Relaxed structures from a DFT study of a free-standing (100) film of 8 cation layers cut from polar orthorhombic (Pca21) ZrO2; polar axis c, with 2 H2O taken up on each face per 26 Å² cell

They can include metastable forms, forms that only their symmetry keeps from distorting, and reference structures, such as a clean host or a free molecule. Many lattices were held, and may come from another functional. Learned potentials proposed many of the starting structures, and made any amorphous part.

A film (8 H, 36 O and 16 Zr atoms), relaxed in r2SCAN+rVV10:
60
Lattice="5.0622 0 0 0 5.0847 0 0 0 37.3" pbc="T T F"
H 4.992 2.63 6.986
H 2.657 0.341 7.326
O 0.103 3.532 7.276
H 4.284 3.964 7.472
O 2.98 4.883 8.054
O 2.369 2.309 8.341
H 1.12 1.281 8.47
O 0.372 0.645 8.63
Zr 1.398 3.812 9.214
Zr 3.658 1.312 9.571
O 4.713 3.134 10.018
O 2.317 0.014 10.614
O 2.379 2.573 10.9
O 4.709 0.58 11.343
Zr 3.737 3.839 11.889
Zr 1.355 1.273 12.215
O 0.355 3.106 12.741
O 2.731 0.005 13.262
O 2.723 2.551 13.496
O 0.359 0.561 13.986
Zr 1.364 3.814 14.532
Zr 3.721 1.275 14.852
O 4.725 3.104 15.392
O 2.352 0.006 15.906
O 2.355 2.55 16.119
O 4.723 0.565 16.628
Zr 3.725 3.815 17.169
Zr 1.363 1.272 17.492
O 0.364 3.107 18.032
O 2.734 0.007 18.546
O 2.734 2.549 18.753
O 0.364 0.564 19.267
Zr 1.363 3.814 19.807
Zr 3.726 1.272 20.13
O 4.724 3.107 20.671
O 2.356 0.008 21.18
O 2.353 2.549 21.393
O 4.727 0.562 21.906
Zr 3.723 3.816 22.447
Zr 1.366 1.271 22.766
O 0.362 3.104 23.312
O 2.726 0.008 23.803
O 2.734 2.547 24.036
O 0.358 0.563 24.558
Zr 1.359 3.815 25.083
Zr 3.741 1.297 25.408
O 4.713 3.122 25.955
O 2.382 0.03 26.398
O 2.321 2.556 26.684
O 4.717 0.592 27.281
Zr 3.662 3.854 27.727
Zr 1.402 1.269 28.083
O 0.376 3.187 28.667
H 1.124 3.823 28.828
O 2.373 4.852 28.957
O 2.983 2.341 29.244
H 4.288 1.423 29.826
O 0.107 0.991 30.021
H 2.66 2.884 29.972
H 4.995 0.09 30.314

A film (8 H, 36 O and 16 Zr atoms), relaxed in r2SCAN+rVV10:
60
Lattice="5.0622 0 0 0 5.0847 0 0 0 37.8" pbc="T T F"
H 0.738 3.37 7.023
O 0.328 3.687 7.829
H 2.249 1.753 8.067
H 3.664 4.362 8.218
H 0.312 0.542 8.287
O 2.636 2.423 8.64
O 3.016 4.955 8.65
O 0.472 0.728 9.227
Zr 1.37 3.801 9.633
Zr 3.676 1.263 10.112
O 4.705 3.152 10.531
O 2.272 5.078 11.142
O 2.356 2.541 11.285
O 4.687 0.586 11.824
Zr 3.712 3.811 12.34
Zr 1.36 1.262 12.686
O 0.357 3.115 13.202
O 2.74 5.083 13.748
O 2.724 2.54 13.923
O 0.365 0.569 14.453
Zr 1.355 3.807 14.985
Zr 3.713 1.263 15.314
O 4.709 3.109 15.845
O 2.339 5.083 16.375
O 2.343 2.54 16.563
O 4.709 0.564 17.087
Zr 3.714 3.807 17.624
Zr 1.356 1.263 17.95
O 0.359 3.105 18.485
O 2.728 5.084 19.007
O 2.726 2.541 19.205
O 0.358 0.56 19.724
Zr 1.354 3.807 20.262
Zr 3.716 1.264 20.587
O 4.713 3.102 21.125
O 2.345 0 21.638
O 2.344 2.541 21.849
O 4.716 0.556 22.365
Zr 3.713 3.809 22.904
Zr 1.356 1.263 23.225
O 0.352 3.097 23.77
O 2.716 0 24.262
O 2.724 2.539 24.495
O 0.348 0.555 25.018
Zr 1.349 3.807 25.542
Zr 3.731 1.288 25.871
O 4.704 3.114 26.417
O 2.372 0.021 26.86
O 2.311 2.547 27.146
O 4.706 0.583 27.744
Zr 3.652 3.844 28.191
Zr 1.392 1.26 28.545
O 0.366 3.177 29.132
H 1.114 3.813 29.291
O 2.363 4.842 29.419
O 2.973 2.331 29.706
H 4.28 1.411 30.291
H 2.649 2.871 30.435
O 0.098 0.98 30.486
H 4.988 0.078 30.777

A film (8 H, 36 O and 16 Zr atoms), relaxed in r2SCAN+rVV10:
60
Lattice="5.0622 0 0 0 5.0847 0 0 0 37.7" pbc="T T F"
H 0.544 3.43 6.997
O 0.113 3.427 7.856
H 3.346 2.79 7.981
H 3.777 4.518 8.193
H 0.77 1.119 8.356
O 2.636 2.468 8.567
O 3.007 4.985 8.581
O 0.504 0.738 9.203
Zr 1.369 3.822 9.557
Zr 3.658 1.271 10.046
O 4.717 3.171 10.48
O 2.282 5.069 11.089
O 2.344 2.535 11.197
O 4.682 0.593 11.752
Zr 3.713 3.808 12.269
Zr 1.356 1.259 12.618
O 0.363 3.117 13.135
O 2.742 5.08 13.685
O 2.728 2.535 13.845
O 0.367 0.567 14.382
Zr 1.358 3.802 14.914
Zr 3.712 1.259 15.244
O 4.708 3.107 15.773
O 2.338 5.079 16.308
O 2.342 2.536 16.489
O 4.709 0.561 17.016
Zr 3.715 3.802 17.552
Zr 1.356 1.257 17.878
O 0.36 3.1 18.412
O 2.729 5.078 18.938
O 2.727 2.534 19.132
O 0.359 0.554 19.653
Zr 1.355 3.799 20.191
Zr 3.717 1.256 20.516
O 4.713 3.094 21.053
O 2.346 5.076 21.568
O 2.344 2.532 21.777
O 4.717 0.547 22.293
Zr 3.714 3.8 22.832
Zr 1.357 1.253 23.153
O 0.353 3.087 23.698
O 2.717 5.074 24.191
O 2.725 2.528 24.424
O 0.349 0.545 24.946
Zr 1.35 3.796 25.471
Zr 3.731 1.276 25.799
O 4.705 3.101 26.345
O 2.373 0.008 26.788
O 2.312 2.534 27.074
O 4.708 0.569 27.671
Zr 3.653 3.831 28.118
Zr 1.392 1.247 28.474
O 0.366 3.164 29.06
H 1.114 3.799 29.219
O 2.364 4.828 29.347
O 2.974 2.317 29.634
H 4.279 1.396 30.219
O 0.098 0.965 30.414
H 2.652 2.858 30.363
H 4.988 0.062 30.703

A film (8 H, 36 O and 16 Zr atoms), relaxed in r2SCAN+rVV10:
60
Lattice="5.0622 0 0 0 5.0847 0 0 0 38.2" pbc="T T F"
H 0.757 3.39 7.019
O 0.33 3.671 7.829
H 2.252 1.75 8.065
H 3.666 4.357 8.218
H 0.315 0.545 8.288
O 2.641 2.419 8.639
O 3.018 4.951 8.648
O 0.476 0.723 9.229
Zr 1.372 3.795 9.632
Zr 3.678 1.258 10.112
O 4.707 3.149 10.529
O 2.275 5.073 11.142
O 2.359 2.536 11.283
O 4.69 0.583 11.824
Zr 3.715 3.806 12.339
Zr 1.363 1.258 12.685
O 0.362 3.113 13.2
O 2.744 5.079 13.749
O 2.728 2.536 13.919
O 0.37 0.566 14.453
Zr 1.359 3.802 14.982
Zr 3.716 1.259 15.312
O 4.71 3.107 15.842
O 2.341 5.079 16.375
O 2.344 2.536 16.557
O 4.71 0.564 17.087
Zr 3.716 3.802 17.62
Zr 1.359 1.259 17.947
O 0.365 3.106 18.479
O 2.732 5.08 19.009
O 2.732 2.537 19.193
O 0.365 0.563 19.724
Zr 1.359 3.802 20.256
Zr 3.716 1.26 20.583
O 4.71 3.107 21.116
O 2.343 5.08 21.646
O 2.341 2.537 21.827
O 4.71 0.566 22.361
Zr 3.715 3.803 22.891
Zr 1.358 1.262 23.22
O 0.369 3.111 23.75
O 2.727 5.08 24.283
O 2.743 2.538 24.454
O 0.361 0.573 25.003
Zr 1.363 3.803 25.518
Zr 3.715 1.267 25.864
O 4.689 3.129 26.379
O 2.358 5.082 26.92
O 2.273 2.535 27.061
O 4.706 0.611 27.673
Zr 3.677 3.805 28.091
Zr 1.371 1.259 28.571
O 0.475 3.272 28.975
O 3.017 2.415 29.554
O 2.639 4.966 29.564
H 0.316 3.089 29.916
H 3.665 1.822 29.986
H 2.253 4.295 30.137
O 0.331 1.146 30.376
H 0.745 0.834 31.181

A film (8 H, 36 O and 16 Zr atoms), relaxed in r2SCAN+rVV10:
60
Lattice="5.0622 0 0 0 5.0847 0 0 0 38.1" pbc="T T F"
H 0.535 3.421 6.993
O 0.104 3.415 7.852
H 3.33 2.776 7.972
H 3.768 4.503 8.192
H 0.761 1.11 8.353
O 2.623 2.455 8.562
O 2.997 4.972 8.578
O 0.493 0.727 9.199
Zr 1.359 3.811 9.553
Zr 3.649 1.26 10.041
O 4.706 3.161 10.476
O 2.272 5.06 11.086
O 2.333 2.526 11.191
O 4.671 0.585 11.749
Zr 3.703 3.8 12.265
Zr 1.347 1.252 12.614
O 0.354 3.111 13.131
O 2.733 5.074 13.681
O 2.719 2.53 13.838
O 0.358 0.563 14.379
Zr 1.35 3.798 14.909
Zr 3.704 1.255 15.239
O 4.699 3.106 15.768
O 2.33 5.076 16.305
O 2.333 2.534 16.481
O 4.699 0.562 17.014
Zr 3.707 3.8 17.546
Zr 1.349 1.257 17.874
O 0.356 3.104 18.405
O 2.724 5.078 18.937
O 2.724 2.535 19.119
O 0.356 0.561 19.65
Zr 1.351 3.801 20.182
Zr 3.708 1.258 20.51
O 4.702 3.105 21.042
O 2.336 5.077 21.573
O 2.334 2.535 21.754
O 4.704 0.564 22.288
Zr 3.709 3.8 22.818
Zr 1.352 1.259 23.147
O 0.363 3.108 23.677
O 2.721 5.077 24.21
O 2.738 2.536 24.381
O 0.355 0.569 24.93
Zr 1.357 3.8 25.445
Zr 3.709 1.264 25.791
O 4.684 3.124 26.307
O 2.353 5.078 26.847
O 2.268 2.531 26.988
O 4.702 0.605 27.6
Zr 3.673 3.801 28.018
Zr 1.367 1.254 28.5
O 0.47 3.266 28.904
O 3.013 2.408 29.48
O 2.633 4.96 29.493
H 0.31 3.082 29.845
H 3.661 1.815 29.912
H 2.247 4.287 30.064
O 0.325 1.143 30.303
H 0.725 0.81 31.107

A film (8 H, 36 O and 16 Zr atoms), relaxed in r2SCAN+rVV10:
60
Lattice="5.0622 0 0 0 5.0847 0 0 0 38.1" pbc="T T F"
H 0.522 3.418 7.019
O 0.091 3.412 7.878
H 3.319 2.774 8
H 3.754 4.501 8.217
H 0.748 1.106 8.379
O 2.611 2.454 8.588
O 2.983 4.97 8.603
O 0.48 0.724 9.225
Zr 1.346 3.808 9.579
Zr 3.635 1.257 10.067
O 4.693 3.157 10.501
O 2.258 5.056 11.111
O 2.319 2.522 11.217
O 4.657 0.581 11.774
Zr 3.689 3.795 12.29
Zr 1.332 1.247 12.639
O 0.34 3.106 13.155
O 2.718 5.068 13.706
O 2.704 2.524 13.863
O 0.344 0.558 14.403
Zr 1.334 3.791 14.933
Zr 3.688 1.248 15.263
O 4.682 3.099 15.792
O 2.312 5.068 16.329
O 2.316 2.526 16.503
O 4.681 0.555 17.037
Zr 3.689 3.791 17.569
Zr 1.332 1.249 17.896
O 0.339 3.097 18.428
O 2.707 5.069 18.96
O 2.707 2.527 19.139
O 0.339 0.554 19.672
Zr 1.333 3.791 20.203
Zr 3.69 1.25 20.531
O 4.682 3.098 21.063
O 2.317 5.069 21.596
O 2.314 2.527 21.77
O 4.683 0.558 22.308
Zr 3.689 3.791 22.836
Zr 1.335 1.25 23.167
O 0.346 3.102 23.696
O 2.706 5.068 24.237
O 2.72 2.528 24.393
O 0.342 0.566 24.944
Zr 1.334 3.791 25.461
Zr 3.691 1.255 25.809
O 4.659 3.125 26.326
O 2.322 5.067 26.882
O 2.261 2.516 26.988
O 4.695 0.618 27.598
Zr 3.637 3.802 28.033
Zr 1.348 1.268 28.52
O 0.483 3.269 28.874
O 2.985 2.431 29.497
O 2.614 4.999 29.511
H 0.749 3.65 29.721
H 3.756 1.963 29.884
H 3.322 0.235 30.1
O 0.094 0.875 30.222
H 0.526 0.878 31.081
